Relaxed structures: P-62m CaP(10-10) on I4mm BaSrTi2O6(100) [perovskite (110)]

1 cell of CaP(10-10) on 1 of BaSrTi2O6(100), with [0001] along [010]; the film is strained by +4.0% and −2.2% in the plane and −0.7% along its normal. The learned potential PET-MAD placed the film on the substrate, for up to three pairs of terminations. DFT then relaxed up to 6 Å on each side of the interface, with the rest of the substrate held and the rest of the film rigid, and the same atoms of each slab alone.

The interface (7 Ba, 24 Ca, 42 O, 24 P, 7 Sr and 14 Ti atoms), relaxed in r2SCAN+rVV10:
118
Lattice="5.5771 0 0 0 7.928 0 0 0 57.6" pbc="T T F"
O 1.207 2.054 6.56
O 4.337 5.779 6.559
Ba 5.574 7.88 7.482
O 2.77 7.865 7.604
Ti 2.512 1.963 7.72
O 2.804 3.895 7.719
Sr 5.548 3.917 7.731
Ti 3.041 5.895 7.728
O 4.341 1.905 8.934
O 1.213 5.858 8.914
O 1.497 1.866 9.209
O 4.062 5.955 9.215
Ti 5.515 1.982 10.444
O 5.566 3.871 10.441
Ti 0.052 5.98 10.441
Ba 2.774 3.931 10.485
O 0.016 7.843 10.452
Sr 2.796 7.917 10.477
O 1.398 1.908 11.847
O 4.179 1.908 11.847
O 1.391 5.872 11.854
O 4.186 5.872 11.854
Ti 2.788 1.984 13.245
O 2.788 3.88 13.245
Sr 0 3.954 13.245
Ti 2.788 5.948 13.245
O 2.788 7.844 13.245
Ba 0 7.895 13.245
O 1.398 1.908 14.643
O 4.179 1.908 14.643
O 1.391 5.872 14.636
O 4.186 5.872 14.636
Ti 0 1.984 16.034
O 0 3.88 16.034
Ba 2.788 3.931 16.034
Ti 0 5.948 16.034
O 0 7.844 16.034
Sr 2.788 7.918 16.034
O 1.398 1.908 17.424
O 4.179 1.908 17.424
O 1.391 5.872 17.431
O 4.186 5.872 17.431
Ti 2.788 1.984 18.822
O 2.788 3.88 18.822
Sr 0 3.954 18.822
Ti 2.788 5.948 18.822
O 2.788 7.844 18.822
Ba 0 7.895 18.822
O 4.211 1.92 20.245
O 1.441 1.903 20.312
O 1.371 5.894 20.252
O 4.145 5.909 20.294
Sr 2.777 7.863 21.516
Ti 0.005 1.922 21.572
Ba 2.765 3.923 21.596
Ti 5.554 5.892 21.574
O 5.561 3.914 21.655
O 0.002 7.875 21.692
O 4.105 1.925 22.99
O 1.378 5.883 23.064
O 4.186 5.862 23.193
O 1.262 1.997 23.252
Ti 2.878 1.872 24.307
Sr 5.489 3.918 24.26
Ti 2.676 5.902 24.35
Ba 5.539 7.835 24.367
O 2.713 7.886 24.423
O 2.719 3.933 24.546
O 4.041 2.118 25.814
O 1.273 5.601 25.877
Ca 2.654 3.795 26.887
P 4.132 6.238 27.114
P 0.729 6.412 27.234
Ca 4.987 1.097 27.479
P 1.254 2.393 29.228
Ca 2.391 7.487 29.324
P 3.465 2.376 29.443
Ca 5.181 4.781 29.369
Ca 5.176 1.128 31.377
P 0.735 6.368 31.495
P 4.017 6.354 31.508
Ca 2.371 3.819 31.67
Ca 2.381 7.772 33.551
P 0.736 2.407 33.69
P 4.025 2.402 33.691
Ca 5.169 5.102 33.834
Ca 5.169 0.895 35.875
Ca 2.381 3.574 35.878
P 1.26 6.364 35.876
P 3.5 6.358 35.876
Ca 5.168 5.102 37.918
P 0.736 2.406 38.062
P 4.025 2.401 38.063
Ca 2.38 7.773 38.202
Ca 2.381 3.808 40.111
P 0.736 6.371 40.25
P 4.025 6.366 40.251
Ca 5.169 1.138 40.394
P 1.26 2.4 42.436
P 3.5 2.394 42.436
Ca 5.169 4.859 42.435
Ca 2.381 7.538 42.438
Ca 5.168 1.138 44.478
P 0.736 6.37 44.622
P 4.025 6.365 44.623
Ca 2.38 3.809 44.762
Ca 2.381 7.772 46.671
P 0.736 2.407 46.81
P 4.025 2.402 46.81
Ca 5.169 5.088 46.945
Ca 5.169 0.857 48.922
Ca 2.381 3.538 48.989
P 1.25 6.341 49.08
P 3.51 6.336 49.08
Ca 5.168 4.889 50.937
Ca 2.382 0.198 51.132
P 0.694 2.37 51.083
P 4.065 2.369 51.084

The strained slab of P-62m CaP(10-10) alone (24 Ca and 24 P atoms), relaxed in r2SCAN+rVV10:
48
Lattice="5.5771 0 0 0 7.928 0 0 0 38.4" pbc="T T F"
Ca 2.353 4.184 7.229
P 0.688 6.345 7.258
P 4.017 6.345 7.258
Ca 5.141 0.893 7.452
P 1.228 2.4 9.273
P 3.478 2.4 9.273
Ca 5.141 4.887 9.419
Ca 2.353 7.486 9.357
Ca 5.142 1.149 11.392
P 0.715 6.385 11.586
P 3.991 6.385 11.586
Ca 2.353 3.824 11.665
Ca 2.354 7.786 13.588
P 0.709 2.421 13.727
P 3.997 2.416 13.727
Ca 5.141 5.116 13.871
Ca 5.142 0.909 15.912
Ca 2.353 3.588 15.914
P 1.232 6.378 15.912
P 3.472 6.372 15.912
Ca 5.141 5.116 17.954
P 0.709 2.42 18.098
P 3.997 2.415 18.099
Ca 2.352 7.787 18.239
Ca 2.354 3.822 20.148
P 0.709 6.385 20.286
P 3.997 6.38 20.287
Ca 5.141 1.152 20.431
P 1.232 2.414 22.472
P 3.472 2.408 22.472
Ca 5.142 4.873 22.472
Ca 2.353 7.552 22.474
Ca 5.141 1.152 24.514
P 0.709 6.384 24.658
P 3.997 6.379 24.659
Ca 2.352 3.823 24.798
Ca 2.354 7.786 26.707
P 0.709 2.421 26.846
P 3.997 2.416 26.847
Ca 5.142 5.102 26.982
Ca 5.141 0.871 28.959
Ca 2.354 3.552 29.025
P 3.483 6.35 29.116
P 1.222 6.355 29.116
Ca 5.141 4.903 30.974
P 0.666 2.384 31.119
P 4.037 2.383 31.12
Ca 2.354 0.212 31.168
